Relaxed structures from a DFT study of these cases:
- atomic O on the Pd(111) surface; 1.7 O atoms/nm²
- subsurface interstitial O under the Pd(111) surface; 1.7 O atoms/nm²
- inward diffusion of O at the Pd(111) surface; 1.7 O atoms/nm²
- outward diffusion of O at the Pd(111) surface; 1.7 O atoms/nm²
- the transition state for diffusion of O into the Pd(111) surface; 1.7 O atoms/nm²

They can include metastable forms, forms that only their symmetry keeps from distorting, and reference structures, such as a clean host or a free molecule. Many lattices were held, and may come from another functional. Learned potentials proposed many of the starting structures, and made any amorphous part.

A slab (1 O and 54 Pd atoms), relaxed in rev-vdW-DF2 with the first 18 atoms held:
55
Lattice="8.2915 0 0 -4.1457 7.1806 0 0 0 24.8" pbc="T T F"
Pd 0 1.596 5.5
Pd 2.764 1.596 5.5
Pd 5.528 1.596 5.5
Pd -1.382 3.989 5.5
Pd 1.382 3.989 5.5
Pd 4.146 3.989 5.5
Pd -2.764 6.383 5.5
Pd 0 6.383 5.5
Pd 2.764 6.383 5.5
Pd 1.382 0.798 7.757
Pd 4.146 0.798 7.757
Pd 6.91 0.798 7.757
Pd 0 3.191 7.757
Pd 2.764 3.191 7.757
Pd 5.528 3.191 7.757
Pd -1.382 5.585 7.757
Pd 1.382 5.585 7.757
Pd 4.146 5.585 7.757
Pd 2.763 0 10.002
Pd 5.527 0 10.002
Pd 8.291 0 10.004
Pd 1.381 2.393 10.004
Pd 4.145 2.393 10.001
Pd 6.909 2.393 10.004
Pd -0.001 4.787 10.002
Pd 2.763 4.787 10.001
Pd 5.527 4.787 10.001
Pd 0 6.383 12.247
Pd 0 1.596 12.253
Pd 2.765 1.6 12.254
Pd 5.526 1.6 12.254
Pd -1.386 3.989 12.254
Pd 1.386 3.989 12.254
Pd 4.145 3.989 12.257
Pd -2.767 6.379 12.254
Pd 2.766 6.38 12.254
Pd 1.381 0.799 14.491
Pd 4.146 0.8 14.491
Pd 6.911 0.799 14.491
Pd 0 3.19 14.491
Pd 2.758 3.188 14.535
Pd 5.534 3.188 14.535
Pd -1.384 5.584 14.491
Pd 1.384 5.584 14.491
Pd 4.146 5.592 14.535
Pd 0 4.807 16.742
Pd -1.365 7.171 16.742
Pd 1.365 7.171 16.742
Pd 1.43 2.421 16.805
Pd 4.146 2.394 16.779
Pd 6.863 2.421 16.804
Pd -2.764 4.787 16.779
Pd 2.765 4.787 16.779
Pd 4.146 7.126 16.805
O 0.001 1.595 17.925

A slab (1 O and 54 Pd atoms), relaxed in rev-vdW-DF2 with the first 18 atoms held:
55
Lattice="8.2915 0 0 -4.1457 7.1806 0 0 0 24.8" pbc="T T F"
Pd 0 1.596 5.5
Pd 2.764 1.596 5.5
Pd 5.528 1.596 5.5
Pd -1.382 3.989 5.5
Pd 1.382 3.989 5.5
Pd 4.146 3.989 5.5
Pd -2.764 6.383 5.5
Pd 0 6.383 5.5
Pd 2.764 6.383 5.5
Pd 1.382 0.798 7.757
Pd 4.146 0.798 7.757
Pd 6.91 0.798 7.757
Pd 0 3.191 7.757
Pd 2.764 3.191 7.757
Pd 5.528 3.191 7.757
Pd -1.382 5.585 7.757
Pd 1.382 5.585 7.757
Pd 4.146 5.585 7.757
Pd 2.763 0.001 9.998
Pd 5.528 0.001 10.003
Pd 8.29 0.001 10.003
Pd 1.382 2.394 10.005
Pd 4.145 2.394 10.005
Pd 6.909 2.392 10.003
Pd 0.001 4.787 9.998
Pd 2.763 4.786 10.005
Pd 5.526 4.787 9.998
Pd -1.382 3.987 12.246
Pd -2.765 6.384 12.246
Pd 0.001 6.384 12.246
Pd 0.002 1.597 12.259
Pd 2.764 1.593 12.257
Pd 5.526 1.597 12.259
Pd 1.38 3.991 12.257
Pd 4.148 3.991 12.257
Pd 2.764 6.381 12.259
Pd 1.38 0.8 14.513
Pd 4.148 0.801 14.513
Pd 6.91 0.797 14.492
Pd 0.002 3.187 14.513
Pd 2.764 3.191 14.499
Pd 5.526 3.188 14.513
Pd -1.382 5.584 14.474
Pd 1.386 5.584 14.513
Pd 4.142 5.585 14.513
Pd -2.743 4.797 16.748
Pd -0.02 4.797 16.748
Pd -1.381 7.155 16.748
Pd 5.535 0.002 16.763
Pd 8.286 0.002 16.763
Pd 1.345 2.369 16.834
Pd 4.186 2.37 16.836
Pd 6.911 2.384 16.763
Pd 2.765 4.831 16.836
O 2.765 3.19 17.97

A slab (1 O and 54 Pd atoms), relaxed in rev-vdW-DF2 with the first 18 atoms held:
55
Lattice="8.2915 0 0 -4.1457 7.1806 0 0 0 24.8" pbc="T T F"
Pd 0 1.596 5.5
Pd 2.764 1.596 5.5
Pd 5.528 1.596 5.5
Pd -1.382 3.989 5.5
Pd 1.382 3.989 5.5
Pd 4.146 3.989 5.5
Pd -2.764 6.383 5.5
Pd 0 6.383 5.5
Pd 2.764 6.383 5.5
Pd 1.382 0.798 7.757
Pd 4.146 0.798 7.757
Pd 6.91 0.798 7.757
Pd 0 3.191 7.757
Pd 2.764 3.191 7.757
Pd 5.528 3.191 7.757
Pd -1.382 5.585 7.757
Pd 1.382 5.585 7.757
Pd 4.146 5.585 7.757
Pd 5.527 0.002 10.035
Pd 1.381 2.362 9.958
Pd 4.147 2.392 10.035
Pd 6.907 2.392 10.035
Pd -2.764 4.788 10.022
Pd -0.027 4.802 9.958
Pd 2.79 4.802 9.958
Pd -4.145 7.18 10.022
Pd -1.383 7.18 10.022
Pd 1.38 3.988 12.022
Pd -0.003 1.593 12.301
Pd 2.765 1.593 12.301
Pd 5.527 1.596 12.325
Pd -1.386 3.988 12.3
Pd 4.147 3.988 12.301
Pd -2.765 6.383 12.298
Pd -0.001 6.386 12.3
Pd 2.764 6.386 12.301
O 1.384 3.992 13.976
Pd 1.383 0.795 14.564
Pd 4.16 0.809 14.625
Pd 6.898 0.809 14.626
Pd 5.529 3.179 14.626
Pd -1.385 5.59 14.564
Pd 4.151 5.591 14.564
Pd -0.176 3.091 14.698
Pd 2.943 3.092 14.699
Pd 1.383 5.793 14.699
Pd 0.008 0.003 16.85
Pd 2.762 0.003 16.85
Pd 1.385 2.394 16.884
Pd -2.761 4.798 16.85
Pd -0.002 4.795 16.883
Pd 2.771 4.796 16.884
Pd 5.53 0.03 16.97
Pd 4.17 2.387 16.971
Pd 6.891 2.387 16.971

A slab (1 O and 54 Pd atoms), relaxed in rev-vdW-DF2 with the first 18 atoms held:
55
Lattice="8.2915 0 0 -4.1457 7.1806 0 0 0 24.8" pbc="T T F"
Pd 0 1.596 5.5
Pd 2.764 1.596 5.5
Pd 5.528 1.596 5.5
Pd -1.382 3.989 5.5
Pd 1.382 3.989 5.5
Pd 4.146 3.989 5.5
Pd -2.764 6.383 5.5
Pd 0 6.383 5.5
Pd 2.764 6.383 5.5
Pd 1.382 0.798 7.757
Pd 4.146 0.798 7.757
Pd 6.91 0.798 7.757
Pd 0 3.191 7.757
Pd 2.764 3.191 7.757
Pd 5.528 3.191 7.757
Pd -1.382 5.585 7.757
Pd 1.382 5.585 7.757
Pd 4.146 5.585 7.757
Pd -1.365 2.403 9.981
Pd 1.366 2.403 9.981
Pd 4.146 2.398 10.008
Pd 0.001 4.768 9.981
Pd 2.768 4.789 10.027
Pd 5.524 4.789 10.027
Pd -1.385 7.178 10.008
Pd 1.386 7.178 10.008
Pd 4.146 7.176 10.027
Pd 2.614 1.683 12.223
Pd 5.68 1.683 12.222
Pd 0.001 6.209 12.222
Pd 0.001 1.604 12.277
Pd -1.373 3.985 12.277
Pd 1.376 3.985 12.278
Pd 4.147 3.993 12.309
Pd -2.765 6.381 12.309
Pd 2.768 6.381 12.308
O 4.147 0.798 13.041
Pd 1.391 0.794 14.592
Pd 6.905 0.794 14.592
Pd 0.002 3.192 14.555
Pd 2.773 3.188 14.592
Pd 5.523 3.188 14.592
Pd -1.38 5.592 14.592
Pd 1.385 5.592 14.592
Pd 4.148 5.585 14.56
Pd 4.149 0.796 15.005
Pd 1.392 2.392 16.836
Pd 6.905 2.391 16.836
Pd -2.766 4.793 16.847
Pd 0.003 4.797 16.836
Pd 2.773 4.792 16.847
Pd -4.143 7.176 16.847
Pd 4.149 2.441 17.055
Pd -1.419 7.16 17.057
Pd 1.425 7.159 17.057

A slab (1 O and 54 Pd atoms), relaxed in rev-vdW-DF2 with the first 18 atoms held:
55
Lattice="8.2915 0 0 -4.1457 7.1806 0 0 0 24.8" pbc="T T F"
Pd 0 1.596 5.5
Pd 2.764 1.596 5.5
Pd 5.528 1.596 5.5
Pd -1.382 3.989 5.5
Pd 1.382 3.989 5.5
Pd 4.146 3.989 5.5
Pd -2.764 6.383 5.5
Pd 0 6.383 5.5
Pd 2.764 6.383 5.5
Pd 1.382 0.798 7.757
Pd 4.146 0.798 7.757
Pd 6.91 0.798 7.757
Pd 0 3.191 7.757
Pd 2.764 3.191 7.757
Pd 5.528 3.191 7.757
Pd -1.382 5.585 7.757
Pd 1.382 5.585 7.757
Pd 4.146 5.585 7.757
Pd 0.012 0.006 9.997
Pd 2.751 0.006 9.997
Pd 5.527 0 9.986
Pd -1.371 2.402 9.997
Pd 1.381 2.393 10.022
Pd 4.134 2.402 9.996
Pd -2.764 4.787 10.028
Pd -0.002 4.773 9.997
Pd 2.765 4.773 9.996
Pd 5.526 1.676 12.203
Pd -0.071 6.342 12.204
Pd 2.832 6.342 12.203
Pd 0.003 1.598 12.303
Pd 2.757 1.598 12.302
Pd -1.379 3.987 12.298
Pd 1.381 3.983 12.302
Pd 4.141 3.986 12.297
Pd -2.765 6.387 12.298
O 5.529 0 13.492
Pd 1.381 0.789 14.586
Pd -0.008 3.195 14.586
Pd 2.77 3.195 14.585
Pd 5.526 3.198 14.583
Pd -1.39 5.581 14.584
Pd 4.15 5.581 14.583
Pd 4.059 0.846 14.697
Pd 6.994 0.847 14.699
Pd 1.38 5.486 14.698
Pd 1.38 2.393 16.841
Pd 5.526 0 16.909
Pd -1.387 2.412 16.914
Pd 4.147 2.412 16.912
Pd -0.02 4.781 16.914
Pd 2.779 4.78 16.913
Pd 5.526 4.787 16.859
Pd -4.133 7.168 16.914
Pd -1.398 7.168 16.913

A slab (1 O and 54 Pd atoms), relaxed in rev-vdW-DF2 with the first 18 atoms held:
55
Lattice="8.2915 0 0 -4.1457 7.1806 0 0 0 24.8" pbc="T T F"
Pd 0 1.596 5.5
Pd 2.764 1.596 5.5
Pd 5.528 1.596 5.5
Pd -1.382 3.989 5.5
Pd 1.382 3.989 5.5
Pd 4.146 3.989 5.5
Pd -2.764 6.383 5.5
Pd 0 6.383 5.5
Pd 2.764 6.383 5.5
Pd 1.382 0.798 7.757
Pd 4.146 0.798 7.757
Pd 6.91 0.798 7.757
Pd 0 3.191 7.757
Pd 2.764 3.191 7.757
Pd 5.528 3.191 7.757
Pd -1.382 5.585 7.757
Pd 1.382 5.585 7.757
Pd 4.146 5.585 7.757
Pd 8.291 -0.001 10.011
Pd -1.38 2.392 10.002
Pd 1.379 2.392 10.003
Pd 4.145 2.393 10.002
Pd -2.765 4.789 10.002
Pd 0 4.787 9.996
Pd 2.763 4.789 10.003
Pd -1.385 7.179 10.003
Pd 1.383 7.179 10.003
Pd -1.375 3.994 12.243
Pd 1.372 3.993 12.246
Pd -0.002 6.373 12.247
Pd -0.002 1.593 12.268
Pd 2.763 1.595 12.252
Pd 5.526 1.595 12.252
Pd 4.145 3.989 12.252
Pd -2.768 6.383 12.268
Pd 2.764 6.383 12.268
Pd 4.142 0.67 14.486
Pd 1.373 0.793 14.529
Pd 6.909 0.792 14.531
Pd -0.003 3.19 14.514
Pd 2.652 3.253 14.486
Pd 5.636 3.254 14.485
Pd -1.386 5.584 14.515
Pd 1.376 5.581 14.513
Pd 4.14 5.588 14.532
O 4.141 2.391 15.494
Pd 1.368 2.389 16.824
Pd 6.907 2.39 16.825
Pd -0.008 4.783 16.777
Pd 2.752 4.79 16.826
Pd 5.522 4.788 16.826
Pd -1.393 7.172 16.825
Pd 1.378 7.171 16.825
Pd 4.138 7.178 16.803
Pd 4.134 2.388 17.467
